Relaxed structures from a DFT study of the bcc Mo(110) / 4 atomic planes of hcp Ti(0001) / hcp Ru(0001) junction

They can include metastable forms and reference structures, such as a clean host or a free molecule. Learned potentials proposed many of the starting structures, and made any amorphous part.

One of the parted halves (Mo55Ti40), relaxed in r2SCAN with the first 22 atoms held:
95
Lattice="5.27 0 0 0 14.3817 0 0 0 42" pbc="T T F"
Mo 1.437 0.654 6.5
Mo 4.312 1.961 6.5
Mo 1.916 3.269 6.5
Mo 4.791 4.576 6.5
Mo 2.395 5.883 6.5
Mo 0 7.191 6.5
Mo 2.875 8.498 6.5
Mo 0.479 9.806 6.5
Mo 3.354 11.113 6.5
Mo 0.958 12.421 6.5
Mo 3.833 13.728 6.5
Mo 0 0 8.75
Mo 2.875 1.307 8.75
Mo 0.479 2.615 8.75
Mo 3.354 3.922 8.75
Mo 0.958 5.23 8.75
Mo 3.833 6.537 8.75
Mo 1.437 7.845 8.75
Mo 4.312 9.152 8.75
Mo 1.916 10.459 8.75
Mo 4.791 11.767 8.75
Mo 2.395 13.074 8.75
Mo 1.434 0.654 11.021
Mo 4.303 1.956 11.018
Mo 1.905 3.26 11.009
Mo 4.785 4.564 10.994
Mo 2.394 5.871 10.985
Mo 0 7.187 10.981
Mo 2.875 8.505 10.981
Mo 0.484 9.817 10.987
Mo 3.364 11.123 11.001
Mo 0.967 12.43 11.012
Mo 3.836 13.734 11.019
Mo 0.929 5.238 13.228
Mo 3.818 6.54 13.188
Mo 1.445 7.838 13.182
Mo 4.336 9.14 13.21
Mo 1.944 10.454 13.234
Mo 0 0.002 13.296
Mo 2.86 1.309 13.294
Mo 0.456 2.616 13.278
Mo 3.325 3.925 13.256
Mo 4.811 11.767 13.259
Mo 2.409 13.076 13.283
Mo 2.942 8.499 15.435
Mo 0.586 9.812 15.422
Mo 1.414 0.654 15.539
Mo 4.235 1.973 15.533
Mo 1.802 3.287 15.51
Mo 4.672 4.578 15.456
Mo 2.313 5.882 15.45
Mo 5.264 7.19 15.462
Mo 3.467 11.095 15.479
Mo 1.043 12.399 15.514
Mo 3.868 13.713 15.532
Ti 5.061 8.706 17.725
Ti 2.366 10.147 17.725
Ti 2.772 1.374 17.799
Ti 0.232 2.783 17.796
Ti 2.932 4.213 17.769
Ti 0.253 5.646 17.769
Ti 2.649 7.179 17.819
Ti 5.068 11.554 17.782
Ti 2.537 12.96 17.789
Ti 0.018 14.358 17.796
Ti 4.412 7.154 20.016
Ti 1.61 8.656 19.998
Ti 4.19 10.057 20.001
Ti 1.602 11.537 20.044
Ti 1.658 0.041 20.086
Ti 4.357 1.462 20.094
Ti 1.78 2.881 20.081
Ti 4.42 4.299 20.074
Ti 1.777 5.686 20.068
Ti 4.251 12.994 20.072
Ti 0.095 5.757 22.431
Ti 2.727 7.212 22.384
Ti 0.082 8.638 22.411
Ti 2.68 10.072 22.423
Ti 0.021 11.51 22.411
Ti 0.089 0.002 22.473
Ti 2.744 1.437 22.479
Ti 0.145 2.885 22.467
Ti 2.774 4.299 22.463
Ti 2.679 12.958 22.452
Ti 1.76 5.767 24.549
Ti 4.355 7.194 24.549
Ti 4.345 10.063 24.549
Ti 1.684 11.504 24.549
Ti 1.743 0.014 24.619
Ti 4.405 1.461 24.61
Ti 1.78 2.889 24.629
Ti 4.419 4.321 24.612
Ti 1.726 8.611 24.554
Ti 4.349 12.943 24.576

One of the parted halves (Mo55Ti40, net moment 10.9 μB), relaxed in r2SCAN with the first 22 atoms held:
95
Lattice="5.27 0 0 0 14.3817 0 0 0 42" pbc="T T F"
Mo 1.437 0.654 6.5
Mo 4.312 1.961 6.5
Mo 1.916 3.269 6.5
Mo 4.791 4.576 6.5
Mo 2.395 5.883 6.5
Mo 0 7.191 6.5
Mo 2.875 8.498 6.5
Mo 0.479 9.806 6.5
Mo 3.354 11.113 6.5
Mo 0.958 12.421 6.5
Mo 3.833 13.728 6.5
Mo 0 0 8.75
Mo 2.875 1.307 8.75
Mo 0.479 2.615 8.75
Mo 3.354 3.922 8.75
Mo 0.958 5.23 8.75
Mo 3.833 6.537 8.75
Mo 1.437 7.845 8.75
Mo 4.312 9.152 8.75
Mo 1.916 10.459 8.75
Mo 4.791 11.767 8.75
Mo 2.395 13.074 8.75
Mo 1.435 0.654 11.022
Mo 4.303 1.956 11.018
Mo 1.905 3.26 11.009
Mo 4.785 4.564 10.994
Mo 2.393 5.872 10.984
Mo 0 7.187 10.981
Mo 2.875 8.505 10.98
Mo 0.484 9.817 10.987
Mo 3.364 11.123 11.001
Mo 0.967 12.43 11.012
Mo 3.836 13.735 11.019
Mo 0.929 5.238 13.228
Mo 3.817 6.541 13.188
Mo 1.445 7.838 13.181
Mo 4.336 9.14 13.21
Mo 1.943 10.454 13.234
Mo 5.269 0.003 13.296
Mo 2.86 1.31 13.295
Mo 0.456 2.617 13.279
Mo 3.325 3.926 13.256
Mo 4.811 11.767 13.258
Mo 2.409 13.076 13.282
Mo 2.312 5.883 15.449
Mo 2.942 8.5 15.435
Mo 0.586 9.812 15.421
Mo 1.414 0.654 15.539
Mo 4.236 1.974 15.534
Mo 1.802 3.288 15.511
Mo 4.671 4.579 15.458
Mo 5.264 7.19 15.462
Mo 3.468 11.095 15.478
Mo 1.043 12.399 15.513
Mo 3.868 13.714 15.531
Ti 5.058 8.707 17.724
Ti 2.363 10.149 17.722
Ti 2.772 1.377 17.801
Ti 0.232 2.786 17.799
Ti 2.932 4.215 17.774
Ti 0.255 5.647 17.774
Ti 2.65 7.174 17.817
Ti 5.068 11.556 17.782
Ti 2.538 12.962 17.789
Ti 0.018 14.36 17.794
Ti 4.412 7.155 20.013
Ti 1.616 8.656 19.994
Ti 4.196 10.057 19.998
Ti 1.61 11.536 20.04
Ti 1.662 0.039 20.084
Ti 4.365 1.459 20.091
Ti 1.784 2.885 20.079
Ti 4.421 4.302 20.077
Ti 1.779 5.69 20.069
Ti 4.258 12.996 20.071
Ti 2.721 7.214 22.406
Ti 0.077 8.634 22.424
Ti 2.672 10.07 22.433
Ti 0.016 11.511 22.425
Ti 0.081 0.004 22.489
Ti 2.727 1.438 22.486
Ti 0.119 2.886 22.477
Ti 2.753 4.306 22.481
Ti 0.083 5.76 22.453
Ti 2.674 12.96 22.463
Ti 1.734 5.775 24.614
Ti 4.333 7.202 24.61
Ti 1.699 8.62 24.611
Ti 4.325 10.066 24.6
Ti 1.67 11.508 24.605
Ti 4.327 12.94 24.634
Ti 1.721 0.008 24.672
Ti 4.367 1.457 24.662
Ti 1.74 2.883 24.668
Ti 4.389 4.321 24.659

One of the parted halves (Ru60), relaxed in r2SCAN with the first 24 atoms held:
60
Lattice="5.27 0 0 0 14.3817 0 0 0 42" pbc="T T F"
Ru 2.396 2.341 33.244
Ru 5.031 2.341 33.244
Ru 1.078 4.738 33.244
Ru 3.713 4.738 33.244
Ru 2.396 7.134 33.244
Ru 5.031 7.134 33.244
Ru 1.078 9.531 33.244
Ru 3.713 9.531 33.244
Ru 2.396 11.928 33.244
Ru 5.031 11.928 33.244
Ru 1.078 14.325 33.244
Ru 3.713 14.325 33.244
Ru 1.078 1.523 35.377
Ru 3.713 1.523 35.377
Ru 2.396 3.92 35.377
Ru 5.031 3.92 35.377
Ru 1.078 6.317 35.377
Ru 3.713 6.317 35.377
Ru 2.396 8.714 35.377
Ru 5.031 8.714 35.377
Ru 1.078 11.111 35.377
Ru 3.713 11.111 35.377
Ru 2.396 13.508 35.377
Ru 5.031 13.508 35.377
Ru 1.076 1.505 26.908
Ru 3.711 1.505 26.909
Ru 2.393 3.899 26.91
Ru 5.029 3.901 26.909
Ru 1.077 6.299 26.909
Ru 3.711 6.298 26.909
Ru 2.395 8.696 26.909
Ru 5.029 8.693 26.91
Ru 1.077 11.091 26.909
Ru 3.712 11.094 26.908
Ru 2.394 13.488 26.91
Ru 5.029 13.488 26.909
Ru 2.395 2.336 28.963
Ru 5.031 2.336 28.963
Ru 1.078 4.734 28.961
Ru 3.713 4.733 28.961
Ru 2.396 7.13 28.963
Ru 5.031 7.129 28.962
Ru 1.079 9.526 28.961
Ru 3.714 9.529 28.962
Ru 2.396 11.923 28.962
Ru 5.031 11.924 28.963
Ru 1.078 14.322 28.962
Ru 3.714 14.321 28.96
Ru 1.075 1.522 31.111
Ru 3.71 1.522 31.112
Ru 2.393 3.919 31.112
Ru 5.028 3.919 31.111
Ru 1.076 6.316 31.111
Ru 3.71 6.316 31.112
Ru 2.393 8.713 31.111
Ru 5.028 8.713 31.111
Ru 1.076 11.109 31.112
Ru 3.71 11.11 31.112
Ru 2.393 13.507 31.111
Ru 5.028 13.507 31.111
